Relaxed point defects in TiSi17N24 (Pm)

Each is one defect in a periodic cell, named by the atoms that it adds and removes. Nearby atoms may have rearranged, and its site needn't be the most stable one. Unless it was free, the lattice is the bulk crystal's, which may come from another functional.

N in place of one Si atom (N73Si50Ti3, charge -2, atomic moments summing to 0.7 μB), loosely relaxed in r2SCAN:
126
Lattice="0 -8.7553 0 -6.6109 0 -11.4376 6.6739 0 -11.474" pbc="T T T"
N -0.186 -5.868 -20.468
N -0.191 -2.934 -20.453
Si -1.213 -7.322 -20.424
Si -1.131 -4.395 -20.445
Si -1.223 -1.495 -20.418
N -0.439 -0.036 -20.301
Ti 0.884 -0.023 -18.78
N 0.037 -7.375 -17.823
N 0.031 -1.453 -17.777
Ti 1.182 -5.92 -17.669
Ti 1.165 -2.888 -17.705
N 0.077 -4.42 -17.633
Si -1.642 -7.324 -17.508
Si -1.618 -4.403 -17.478
Si -1.642 -1.487 -17.495
N -2.095 -0.02 -16.659
N -2.061 -5.867 -16.637
N -2.065 -2.946 -16.634
N 2.332 -0.002 -16.313
N 2.337 -5.848 -16.179
N 2.323 -2.921 -16.195
Si 2.773 -7.375 -15.479
Si 2.758 -1.397 -15.49
Si 2.793 -4.378 -15.419
N -4.404 -5.848 -15.206
Si -2.683 -5.86 -15.028
Si -2.7 -2.94 -15.03
Si -2.697 -0.019 -15.041
N -2.16 -1.475 -14.258
N -2.159 -7.319 -14.246
N -2.163 -4.4 -14.24
N 2.047 -7.311 -13.872
N 2.038 -4.387 -13.863
N 2.042 -1.465 -13.876
Si 5.173 -7.312 -13.652
Si 5.186 -4.393 -13.656
Si 5.174 -1.477 -13.662
Si 1.574 -5.855 -13.066
Si 1.573 -2.921 -13.067
Si 1.578 -0.011 -13.065
Si -1.117 -7.315 -12.854
N -0.168 -5.85 -12.896
N -0.167 -2.934 -12.905
Si -1.115 -1.469 -12.866
N -0.16 -0.012 -12.907
N 4.726 -5.848 -12.818
Si -1.129 -4.39 -12.84
N 4.723 -2.938 -12.821
N 4.72 -0.019 -12.817
N -4.324 -2.971 -12.534
N -4.36 -0.019 -12.461
N -4.405 -5.892 -12.393
Si -3.875 -7.357 -11.594
Si -3.91 -4.394 -11.63
Si -3.889 -1.509 -11.647
N -2.144 -7.312 -11.455
N 2.265 -5.832 -11.475
N 2.262 -2.938 -11.476
N -2.142 -1.462 -11.484
N 2.263 -0.008 -11.469
N -2.174 -4.391 -11.446
Si 3.978 -5.847 -11.253
Si 3.976 -2.94 -11.255
Si 3.979 -0.017 -11.243
N 4.437 -7.301 -10.437
N 4.459 -4.394 -10.426
N 4.428 -1.49 -10.434
N -4.598 -1.587 -10.182
N 0.285 -7.28 -10.143
Si 1.206 -5.825 -10.12
N -4.699 -4.387 -10.088
N 0.254 -4.378 -10.137
Si 1.2 -2.927 -10.121
N 0.277 -1.473 -10.145
Si 1.198 -0.003 -10.116
Si -1.419 -7.277 -9.89
N -4.486 -7.246 -9.949
Si -1.456 -4.371 -9.872
Si -1.442 -1.465 -9.911
Si -5.109 -2.86 -9.299
Si -5.116 -5.804 -9.208
N -1.705 -8.75 -9.037
N -4.661 -8.319 -8.98
N -1.849 -5.829 -9.018
N -1.85 -2.909 -9.026
N 2.116 -5.826 -8.65
N 2.113 -2.932 -8.65
N 2.108 0 -8.64
N -3.971 -8.416 -7.839
Si 2.595 -7.286 -7.837
Si 2.654 -4.38 -7.849
Si 2.596 -1.47 -7.84
N -4.312 -5.733 -7.68
N 4.374 -4.398 -7.657
N -4.328 -2.761 -7.728
N 4.283 -7.238 -7.641
N 4.278 -1.556 -7.631
Si -2.623 -2.857 -7.465
Si -2.35 -8.684 -7.449
Si -2.599 -5.794 -7.442
N -1.993 -7.217 -6.615
N -2.135 -4.324 -6.62
N -2.06 -1.422 -6.633
N 1.922 -7.286 -6.23
N 1.971 -4.373 -6.241
N 1.914 -1.449 -6.243
Si 1.512 -8.749 -5.379
Si 1.53 -5.82 -5.369
Si 1.516 -2.914 -5.398
N -0.201 -8.734 -5.164
Si -1.152 -4.349 -5.173
N -0.198 -2.903 -5.182
Si -1.119 -7.254 -5.126
N -0.182 -5.79 -5.149
Si -1.145 -1.441 -5.149
N -2.16 -7.286 -3.762
N -2.158 -4.375 -3.77
N 2.194 -2.929 -3.812
N -2.169 -1.471 -3.772
N 2.193 -0.011 -3.788
Si 1.183 -5.866 -2.363
Si 1.184 -2.944 -2.409
Si 1.182 -0.019 -2.377
N 0.23 -7.318 -2.341
N 0.239 -4.403 -2.337
N 0.235 -1.482 -2.347

Ti in place of one N atom (N71Si51Ti4, charge +1, atomic moments summing to 1.7 μB), loosely relaxed in r2SCAN:
126
Lattice="0 -8.7553 0 -6.6109 0 -11.4376 6.6739 0 -11.474" pbc="T T T"
N -0.127 -8.75 -20.374
Si -1.112 -7.296 -20.444
N -0.133 -5.843 -20.382
Si -1.12 -4.375 -20.417
N -0.147 -2.92 -20.427
Si -1.118 -1.463 -20.414
Ti 1.074 -8.627 -17.869
Ti 1.062 -5.983 -17.843
Ti 1.156 -2.927 -17.755
N 0.046 -1.445 -17.655
Si -1.535 -7.278 -17.556
N 0.037 -4.403 -17.646
Si -1.641 -4.363 -17.47
Si -1.631 -1.463 -17.469
N -1.994 -8.72 -16.621
N -2.042 -5.851 -16.637
N -2.112 -2.911 -16.645
N 2.159 -8.701 -16.156
N 2.159 -5.897 -16.151
N 2.269 -2.921 -16.194
Ti 0.367 -7.34 -15.606
Si 2.884 -7.298 -15.432
Si 2.731 -4.391 -15.432
Si 2.732 -1.451 -15.434
N 4.467 -4.405 -15.283
N 4.467 -1.435 -15.283
Si -2.708 -5.825 -15.042
Si -2.721 -2.915 -15.034
Si -2.703 -0.001 -15.039
N -2.062 -7.29 -14.29
N -2.165 -4.375 -14.25
N -2.167 -1.455 -14.248
N 1.995 -7.3 -13.879
N 2.044 -4.379 -13.839
N 2.044 -1.46 -13.84
Si 5.202 -7.297 -13.65
Si 5.155 -4.382 -13.688
Si 5.156 -1.457 -13.688
Si 1.594 -5.822 -13.008
Si 1.585 -2.92 -13.025
Si 1.597 -0.017 -13.005
N -0.154 -8.75 -12.913
N -0.154 -5.837 -12.903
Si -1.122 -4.368 -12.854
N -0.157 -2.917 -12.888
Si -1.122 -1.466 -12.855
N 4.703 -8.753 -12.843
Si -1.118 -7.292 -12.806
N 4.704 -5.842 -12.843
N 4.706 -2.919 -12.849
N -4.351 -5.837 -12.512
N -4.368 -2.92 -12.505
N -4.349 -0.001 -12.514
Si -3.897 -7.296 -11.691
Si -3.884 -4.376 -11.692
Si -3.883 -1.462 -11.694
N -2.173 -7.297 -11.455
N -2.161 -4.38 -11.466
N -2.16 -1.456 -11.467
N 2.291 -8.751 -11.436
N 2.292 -5.844 -11.439
N 2.29 -2.919 -11.444
Si 4.018 -5.837 -11.245
Si 4.018 -2.919 -11.247
Si 4.018 -0.003 -11.244
N 4.539 -7.298 -10.449
N 4.527 -4.383 -10.435
N 4.529 -1.456 -10.433
N -4.702 -7.296 -10.159
N -4.691 -4.38 -10.154
N -4.692 -1.46 -10.158
N 0.269 -7.295 -10.116
Si 1.212 -5.836 -10.086
N 0.272 -4.379 -10.111
Si 1.214 -2.918 -10.094
N 0.273 -1.458 -10.114
Si 1.211 -0.001 -10.084
Si -1.448 -7.296 -9.873
Si -1.447 -4.377 -9.883
Si -1.445 -1.461 -9.884
Si -5.077 -5.835 -9.29
Si -5.092 -2.92 -9.291
Si -5.072 -0.004 -9.297
N -1.862 -5.837 -9.038
N -1.861 -2.918 -9.041
N -1.853 -0.001 -9.039
N 2.167 -2.917 -8.652
N 2.169 -5.836 -8.65
N 2.168 0 -8.649
Si 2.657 -7.296 -7.853
Si 2.658 -4.374 -7.852
Si 2.66 -1.461 -7.85
N -4.291 -8.741 -7.78
N -4.304 -5.858 -7.767
N -4.311 -2.919 -7.775
N 4.382 -7.297 -7.686
N 4.373 -4.376 -7.654
N 4.376 -1.454 -7.65
Si -2.62 -5.838 -7.47
Si -2.625 -2.918 -7.477
Si -2.611 0 -7.473
N -2.156 -7.297 -6.62
N -2.164 -4.38 -6.634
N -2.161 -1.458 -6.634
N 1.973 -7.296 -6.258
N 1.97 -4.376 -6.254
N 1.972 -1.459 -6.252
Si 1.523 -5.835 -5.419
Si 1.512 -2.918 -5.41
Si 1.521 -0.001 -5.421
Si -1.125 -7.296 -5.22
N -0.201 -5.831 -5.229
Si -1.171 -4.378 -5.207
N -0.219 -2.919 -5.219
Si -1.17 -1.461 -5.206
N -0.201 -0.007 -5.229
N 2.201 -8.746 -3.821
N -2.117 -7.297 -3.79
N 2.195 -5.844 -3.816
N 2.176 -2.918 -3.809
N 0.242 -7.297 -2.357
Si 1.171 -5.832 -2.423
N 0.212 -4.382 -2.375
Si 1.154 -2.919 -2.42
N 0.214 -1.455 -2.377
Si 1.174 -0.006 -2.426

Ti in place of one N atom (N71Si51Ti4, charge +3, atomic moments summing to 1.7 μB), loosely relaxed in r2SCAN:
126
Lattice="0 -8.7553 0 -6.6109 0 -11.4376 6.6739 0 -11.474" pbc="T T T"
Si -1.105 -7.288 -20.438
N -0.132 -5.839 -20.355
Si -1.121 -4.366 -20.426
N -0.138 -2.913 -20.416
Si -1.115 -1.46 -20.413
N -0.112 -8.741 -20.321
Ti 1.081 -8.715 -17.917
Ti 1.094 -5.872 -17.798
Ti 1.214 -2.921 -17.799
N 0.061 -4.382 -17.711
N 0.066 -1.448 -17.699
Si -1.586 -7.268 -17.48
Si -1.641 -4.351 -17.49
Si -1.633 -1.477 -17.477
N -1.906 -8.736 -16.55
N -2.009 -5.823 -16.627
N -2.062 -2.911 -16.628
N 2.097 -8.707 -16.21
N 2.208 -5.834 -16.242
N 2.277 -2.904 -16.226
Si 2.808 -7.271 -15.482
Si 2.755 -4.362 -15.443
Si 2.743 -1.446 -15.449
N 4.463 -1.417 -15.294
Ti 0.039 -7.999 -15.247
Si -2.699 -5.816 -15.027
Si -2.723 -2.924 -15.022
Si -2.75 -0.013 -14.994
N -2.048 -7.3 -14.284
N -2.163 -4.372 -14.238
N -2.177 -1.462 -14.238
N 1.923 -7.303 -13.943
N 2.033 -4.376 -13.87
N 2.037 -1.452 -13.864
Si 5.172 -7.29 -13.675
Si 5.161 -4.374 -13.688
Si 5.151 -1.451 -13.691
N -0.153 -8.739 -13.004
Si 1.575 -5.814 -13.031
Si 1.588 -2.92 -13.035
Si 1.631 -0.018 -12.998
N 4.684 -8.746 -12.855
N -0.163 -5.829 -12.883
N 4.692 -5.837 -12.858
N -0.154 -2.911 -12.887
N 4.701 -2.912 -12.858
Si -1.128 -1.477 -12.85
Si -1.129 -7.266 -12.769
Si -1.122 -4.361 -12.842
N -4.351 -8.747 -12.523
N -4.353 -5.838 -12.512
N -4.366 -2.916 -12.505
Si -3.904 -7.292 -11.691
Si -3.881 -4.376 -11.697
Si -3.878 -1.456 -11.706
N 2.294 -5.853 -11.464
N -2.161 -4.374 -11.458
N 2.297 -2.912 -11.456
N -2.153 -1.44 -11.463
N 2.301 -8.737 -11.434
N -2.181 -7.299 -11.434
Si 4.021 -5.831 -11.257
Si 4.025 -2.914 -11.255
Si 4.032 -8.751 -11.245
N 4.547 -7.291 -10.438
N 4.538 -4.378 -10.444
N 4.545 -1.449 -10.433
N -4.692 -4.384 -10.153
N -4.69 -1.455 -10.164
Si 1.219 -8.745 -10.077
N -4.694 -7.291 -10.141
N 0.268 -7.293 -10.125
Si 1.222 -5.835 -10.1
N 0.282 -4.379 -10.11
Si 1.22 -2.913 -10.103
N 0.282 -1.445 -10.126
Si -1.446 -7.289 -9.858
Si -1.437 -4.374 -9.881
Si -1.433 -1.455 -9.884
Si -5.088 -5.828 -9.29
Si -5.092 -2.919 -9.312
Si -5.072 -0.005 -9.311
N -1.855 -8.753 -9.032
N -1.877 -5.831 -9.03
N -1.84 -2.911 -9.043
N 2.195 -5.839 -8.663
N 2.171 -2.909 -8.657
N 2.192 -8.744 -8.65
Si 2.655 -4.369 -7.857
Si 2.658 -1.457 -7.852
Si 2.677 -7.288 -7.843
N -4.284 -2.923 -7.795
N -4.291 -0.007 -7.772
N -4.331 -5.856 -7.731
N 4.376 -4.366 -7.66
N 4.425 -7.3 -7.643
N 4.38 -1.444 -7.644
Si -2.609 -5.831 -7.458
Si -2.589 -2.917 -7.483
Si -2.584 -0.003 -7.466
N -2.175 -7.295 -6.617
N -2.16 -4.374 -6.632
N -2.162 -1.458 -6.63
N 1.984 -4.373 -6.251
N 1.996 -7.292 -6.248
N 1.995 -1.45 -6.244
Si 1.511 -8.748 -5.428
Si 1.527 -5.832 -5.416
Si 1.517 -2.914 -5.411
N -0.207 -8.751 -5.238
Si -1.142 -7.289 -5.211
N -0.199 -5.832 -5.229
Si -1.157 -4.372 -5.206
N -0.211 -2.911 -5.227
Si -1.161 -1.454 -5.206
N 2.183 -8.744 -3.823
N -2.179 -7.296 -3.81
N 2.208 -5.845 -3.814
N -2.196 -4.387 -3.813
N 2.182 -2.915 -3.811
Si 1.151 -8.753 -2.426
N 0.219 -7.291 -2.377
Si 1.166 -5.832 -2.427
N 0.216 -4.379 -2.377
Si 1.153 -2.916 -2.421
N 0.207 -1.452 -2.38

Ti in place of one N atom (N71Si51Ti4, charge +5), loosely relaxed in r2SCAN:
126
Lattice="0 -8.7553 0 -6.6109 0 -11.4376 6.6739 0 -11.474" pbc="T T T"
Si -1.098 -7.296 -20.44
Si -1.117 -4.37 -20.408
N -0.135 -2.918 -20.411
Si -1.116 -1.466 -20.407
N -0.117 -8.743 -20.303
N -0.12 -5.848 -20.304
Ti 1.056 -8.712 -17.898
Ti 1.048 -5.871 -17.887
Ti 1.248 -2.913 -17.836
N 0.077 -4.362 -17.747
N 0.079 -1.461 -17.749
Si -1.698 -7.294 -17.487
Si -1.61 -4.34 -17.476
Si -1.608 -1.491 -17.476
N -2.038 -2.916 -16.61
N -1.851 -8.726 -16.531
N -1.852 -5.86 -16.533
N 2.041 -8.702 -16.182
N 2.043 -5.884 -16.182
N 2.25 -2.917 -16.225
Si 2.823 -7.294 -15.511
Si 2.721 -4.372 -15.444
Si 2.72 -1.462 -15.444
N 4.447 -4.418 -15.304
N 4.446 -1.418 -15.305
Ti 0.034 -7.302 -15.118
Si -2.733 -5.803 -14.985
Si -2.739 -2.917 -15.02
Si -2.735 -0.032 -14.985
N -2.014 -7.295 -14.276
N -2.18 -4.365 -14.235
N -2.181 -1.469 -14.235
N 1.906 -7.296 -13.955
N 2.048 -4.375 -13.854
N 2.048 -1.46 -13.854
Si 5.172 -7.296 -13.676
Si 5.143 -4.382 -13.699
Si 5.142 -1.455 -13.699
N -0.149 -8.71 -13.06
N -0.149 -5.881 -13.058
Si 1.635 -5.798 -13.005
Si 1.609 -2.918 -13.02
Si 1.636 -0.037 -13.004
N 4.672 -8.747 -12.864
N 4.673 -5.845 -12.864
Si -1.12 -4.351 -12.87
N -0.138 -2.918 -12.905
N 4.698 -2.919 -12.865
Si -1.12 -1.486 -12.871
Si -1.142 -7.295 -12.698
N -4.339 -8.748 -12.532
N -4.338 -5.847 -12.532
N -4.357 -2.92 -12.51
Si -3.924 -7.298 -11.688
Si -3.871 -4.383 -11.711
Si -3.87 -1.458 -11.712
N -2.137 -4.402 -11.475
N -2.137 -1.437 -11.475
N 2.303 -8.731 -11.444
N -2.199 -7.297 -11.404
N 2.303 -5.862 -11.445
N 2.313 -2.918 -11.446
Si 4.042 -2.918 -11.253
Si 4.04 -5.835 -11.248
Si 4.04 -0.002 -11.247
N 4.558 -7.296 -10.437
N 4.55 -4.386 -10.431
N 4.551 -1.45 -10.43
N 0.258 -7.296 -10.171
N -4.688 -4.391 -10.169
N -4.688 -1.451 -10.17
Si 1.22 -8.753 -10.09
N -4.705 -7.298 -10.138
Si 1.22 -5.84 -10.091
N 0.287 -4.389 -10.146
Si 1.228 -2.919 -10.103
N 0.288 -1.45 -10.146
Si -1.426 -4.38 -9.888
Si -1.426 -1.46 -9.888
Si -1.45 -7.297 -9.833
Si -5.081 -5.829 -9.301
Si -5.092 -2.921 -9.332
Si -5.079 -0.013 -9.303
N -1.823 -2.92 -9.052
N -1.863 -5.832 -9.021
N -1.86 -0.007 -9.022
N 2.174 -8.749 -8.649
N 2.174 -5.844 -8.649
N 2.168 -2.919 -8.649
Si 2.653 -7.296 -7.853
Si 2.651 -4.374 -7.846
N -4.266 -2.925 -7.825
Si 2.651 -1.464 -7.846
N 4.409 -7.297 -7.651
N -4.322 -5.847 -7.738
N -4.315 -0.009 -7.744
N 4.376 -4.393 -7.632
N 4.376 -1.444 -7.632
Si -2.599 -5.832 -7.455
Si -2.575 -2.921 -7.495
Si -2.595 -0.011 -7.456
N -2.197 -7.299 -6.603
N -2.171 -4.378 -6.629
N -2.169 -1.465 -6.63
N 2.05 -7.296 -6.225
N 2.002 -4.38 -6.234
N 2.001 -1.458 -6.234
Si 1.519 -5.834 -5.419
Si 1.51 -2.919 -5.405
Si 1.519 -0.004 -5.42
Si -1.136 -7.298 -5.217
N -0.2 -5.84 -5.243
Si -1.165 -4.379 -5.21
N -0.218 -2.92 -5.227
Si -1.165 -1.461 -5.21
N -0.2 0 -5.243
N 2.203 -8.741 -3.819
N -2.182 -7.296 -3.818
N 2.205 -5.852 -3.819
N 2.174 -2.918 -3.808
N 0.217 -7.297 -2.382
Si 1.152 -5.834 -2.427
N 0.202 -4.385 -2.385
Si 1.144 -2.919 -2.417
N 0.202 -1.454 -2.385
Si 1.151 -0.004 -2.427

Ti in place of one N atom (N71Si51Ti4, charge +7), loosely relaxed in r2SCAN:
126
Lattice="0 -8.7553 0 -6.6109 0 -11.4376 6.6739 0 -11.474" pbc="T T T"
Si -1.092 -7.299 -20.455
Si -1.087 -1.461 -20.458
N -0.158 -5.839 -20.411
Si -1.128 -4.38 -20.433
N -0.158 -2.921 -20.413
N -0.143 -0.002 -20.441
Ti 1.171 -5.849 -17.691
Ti 1.18 -2.934 -17.695
Ti 1.193 -0.007 -17.711
N 0.039 -4.39 -17.593
Si -1.638 -7.272 -17.474
N 0.034 -7.333 -17.493
Si -1.657 -4.398 -17.486
Si -1.615 -1.516 -17.483
N 0.05 -1.449 -17.503
N -2.163 -5.852 -16.677
N -2.151 -2.931 -16.681
N -2.168 -0.027 -16.516
N 2.341 -5.837 -16.205
N 2.343 -2.929 -16.204
N 2.32 -0.004 -16.198
Si 2.789 -7.297 -15.434
Si 2.815 -4.384 -15.412
Si 2.788 -1.467 -15.436
Si -2.655 -2.912 -15.051
Si -2.687 -5.859 -15.046
Si -1.534 -8.748 -14.814
N -2.215 -4.38 -14.261
N -2.034 -7.252 -14.236
N -2.055 -1.495 -14.241
N 2.076 -4.379 -13.852
N 2.093 -7.296 -13.842
N 2.094 -1.463 -13.844
Si 5.108 -7.232 -13.676
Si 5.208 -4.369 -13.666
Si 5.108 -1.502 -13.682
N -0.234 -0.002 -13.158
Si 1.62 -0.002 -13.078
Si 1.618 -5.823 -13.031
Si 1.614 -2.934 -13.037
N -0.127 -5.807 -12.856
N -0.134 -2.942 -12.868
N 4.887 -8.75 -12.766
N 4.718 -5.806 -12.813
Si -1.118 -4.379 -12.841
N 4.727 -2.927 -12.813
Si -1.096 -7.204 -12.747
Si -1.102 -1.546 -12.743
N -4.333 -5.84 -12.495
N -4.329 -2.903 -12.508
N -4.445 -8.751 -12.435
Si -3.88 -4.375 -11.666
Si -3.881 -7.268 -11.635
Si -3.885 -1.477 -11.635
N -2.163 -4.377 -11.465
N -2.17 -7.324 -11.434
N 2.282 -5.842 -11.439
N 2.28 -2.92 -11.444
N -2.174 -1.433 -11.432
N 2.26 -0.005 -11.442
Si 4 -8.753 -11.214
Si 3.993 -5.821 -11.226
Si 3.992 -2.93 -11.228
N 4.455 -7.297 -10.393
N 4.491 -4.375 -10.414
N 4.447 -1.455 -10.387
N 0.242 -1.474 -10.15
N -4.691 -7.29 -10.121
N 0.244 -7.305 -10.146
Si 1.189 -5.836 -10.119
N -4.691 -4.377 -10.137
N 0.256 -4.389 -10.094
Si 1.187 -2.943 -10.123
N -4.694 -1.468 -10.122
Si 1.132 -0.012 -10.139
Si -1.46 -4.387 -9.874
Si -1.469 -7.298 -9.843
Si -1.47 -1.476 -9.842
Si -5.107 -5.827 -9.272
Si -5.107 -2.931 -9.273
Si -5.095 -0.001 -9.281
N -1.884 -5.844 -9.031
N -1.883 -2.932 -9.031
N -1.828 -0.01 -8.993
N 2.137 -5.849 -8.64
N 2.136 -2.941 -8.643
N 1.903 -0.019 -8.435
Si 2.749 -7.234 -7.889
Si 2.761 -1.553 -7.917
Si 2.653 -4.397 -7.839
N -4.318 -0.004 -7.753
N 4.409 -7.351 -7.651
N -4.329 -5.842 -7.733
N 4.363 -4.387 -7.657
N -4.329 -2.925 -7.736
N 4.413 -1.427 -7.652
Si -2.624 -5.838 -7.465
Si -2.625 -2.945 -7.467
Si -2.629 -0.012 -7.456
Si 0.997 -0.007 -6.706
N -2.161 -7.306 -6.634
N -2.152 -4.392 -6.626
N -2.168 -1.479 -6.638
N 1.972 -7.392 -6.266
N 1.967 -1.429 -6.281
N 1.973 -4.41 -6.2
Si 1.495 -5.891 -5.396
Si 1.47 -2.945 -5.438
N -0.172 -0.027 -5.431
Si -1.193 -7.284 -5.218
N -0.203 -5.87 -5.23
Si -1.167 -4.403 -5.209
N -0.212 -2.927 -5.236
Si -1.201 -1.507 -5.226
Ti 2.417 -0.302 -4.523
N -2.151 -7.332 -3.798
N 2.197 -6.086 -3.806
N -2.13 -4.385 -3.781
N 2.202 -2.544 -3.849
N -2.152 -1.436 -3.804
Si 1.194 -5.852 -2.381
N 0.3 -4.357 -2.431
Si 1.186 -2.869 -2.379
N 0.179 -7.257 -2.301
N 0.189 -1.453 -2.331
Si 0.616 -8.733 -1.653

Ti in place of one N atom (N71Si51Ti4, charge -1, atomic moments summing to 1.6 μB), loosely relaxed in r2SCAN:
126
Lattice="0 -8.7553 0 -6.6109 0 -11.4376 6.6739 0 -11.474" pbc="T T T"
N -0.145 -5.803 -20.477
N -0.118 -8.736 -20.368
Si -1.102 -7.267 -20.395
Si -1.118 -4.356 -20.43
N -0.146 -2.893 -20.433
Si -1.108 -1.438 -20.422
Ti 0.959 -8.42 -17.928
Ti 1.158 -5.939 -17.728
N 0.026 -4.363 -17.664
Ti 1.149 -2.895 -17.709
Si -1.361 -7.318 -17.483
Si -1.639 -4.396 -17.491
Si -1.668 -1.479 -17.479
N 0.019 -1.416 -17.45
N -2.047 -5.86 -16.658
N -2.177 -2.941 -16.682
N -2.058 -0.011 -16.596
N 2.353 -5.827 -16.19
N 2.352 -2.923 -16.203
N 2.196 -0.004 -16.181
Si 2.754 -7.298 -15.454
Si 2.802 -1.446 -15.476
Ti 0.082 -0.418 -15.518
Si 2.803 -4.382 -15.438
Si -2.69 -5.832 -15.075
Si -2.715 -2.925 -15.058
Si -2.759 -8.726 -15.034
N -2.168 -4.368 -14.256
N -2.104 -1.445 -14.293
N -2.201 -7.282 -14.232
N 2.053 -4.362 -13.855
N 1.972 -1.435 -13.904
N 2.067 -7.281 -13.836
Si 5.159 -7.278 -13.682
Si 5.18 -4.362 -13.667
Si 5.171 -1.44 -13.67
Si 1.577 -2.912 -13.051
N -0.159 -8.741 -12.979
Si 1.616 -8.727 -13.016
Si 1.591 -5.819 -13.042
Si -1.133 -7.269 -12.862
N -0.159 -5.825 -12.899
Si -1.127 -4.372 -12.863
N -0.166 -2.909 -12.886
N 4.707 -8.738 -12.832
N 4.719 -5.82 -12.831
N 4.711 -2.897 -12.836
Si -1.129 -1.46 -12.836
N -4.35 -8.74 -12.519
N -4.355 -5.82 -12.508
N -4.346 -2.9 -12.511
Si -3.884 -7.278 -11.694
Si -3.885 -4.363 -11.687
Si -3.896 -1.442 -11.688
N -2.156 -7.291 -11.464
N -2.16 -4.366 -11.468
N 2.283 -2.888 -11.466
N -2.167 -1.438 -11.461
N 2.29 -8.748 -11.435
N 2.287 -5.823 -11.45
Si 4.02 -8.732 -11.234
Si 4.014 -5.819 -11.24
Si 4.008 -2.897 -11.248
N 4.522 -7.28 -10.424
N 4.506 -4.351 -10.439
N 4.523 -1.437 -10.432
N -4.697 -7.276 -10.171
N -4.688 -4.356 -10.157
N -4.704 -1.445 -10.168
Si 1.216 -8.74 -10.079
N 0.275 -7.285 -10.124
Si 1.219 -5.827 -10.095
N 0.275 -4.366 -10.114
Si 1.211 -2.904 -10.109
N 0.272 -1.443 -10.126
Si -1.443 -7.284 -9.878
Si -1.447 -4.365 -9.883
Si -1.445 -1.444 -9.875
Si -5.052 -8.736 -9.282
Si -5.082 -5.819 -9.277
Si -5.082 -2.901 -9.275
N -1.835 -8.743 -9.036
N -1.853 -5.824 -9.042
N -1.86 -2.905 -9.042
N 2.18 -8.738 -8.651
N 2.173 -5.833 -8.655
N 2.162 -2.903 -8.666
Si 2.658 -4.368 -7.862
Si 2.663 -1.448 -7.861
N -4.276 -8.74 -7.799
Si 2.702 -7.281 -7.83
N -4.297 -5.821 -7.774
N -4.309 -2.902 -7.77
N 4.365 -4.367 -7.678
N 4.377 -1.457 -7.668
N 4.407 -7.29 -7.638
Si -2.631 -8.74 -7.471
Si -2.628 -5.824 -7.467
Si -2.636 -2.905 -7.468
N -2.132 -7.283 -6.64
N -2.129 -4.363 -6.64
N -2.141 -1.446 -6.635
N 1.945 -7.287 -6.265
N 1.947 -4.367 -6.271
N 1.964 -1.444 -6.265
Si 1.504 -8.74 -5.429
Si 1.514 -5.829 -5.423
Si 1.523 -2.907 -5.415
N -0.21 -8.744 -5.223
Si -1.164 -7.284 -5.202
N -0.206 -5.827 -5.209
Si -1.152 -4.365 -5.202
N -0.2 -2.904 -5.216
Si -1.154 -1.448 -5.209
N 2.155 -8.747 -3.816
N -2.175 -7.311 -3.796
N 2.194 -5.819 -3.826
N -2.143 -4.364 -3.781
N 2.179 -2.894 -3.805
N -2.157 -1.434 -3.791
Si 1.152 -8.736 -2.416
N 0.221 -7.274 -2.36
Si 1.177 -5.818 -2.427
Si 1.167 -2.901 -2.413
N 0.234 -4.36 -2.345
N 0.222 -1.443 -2.343
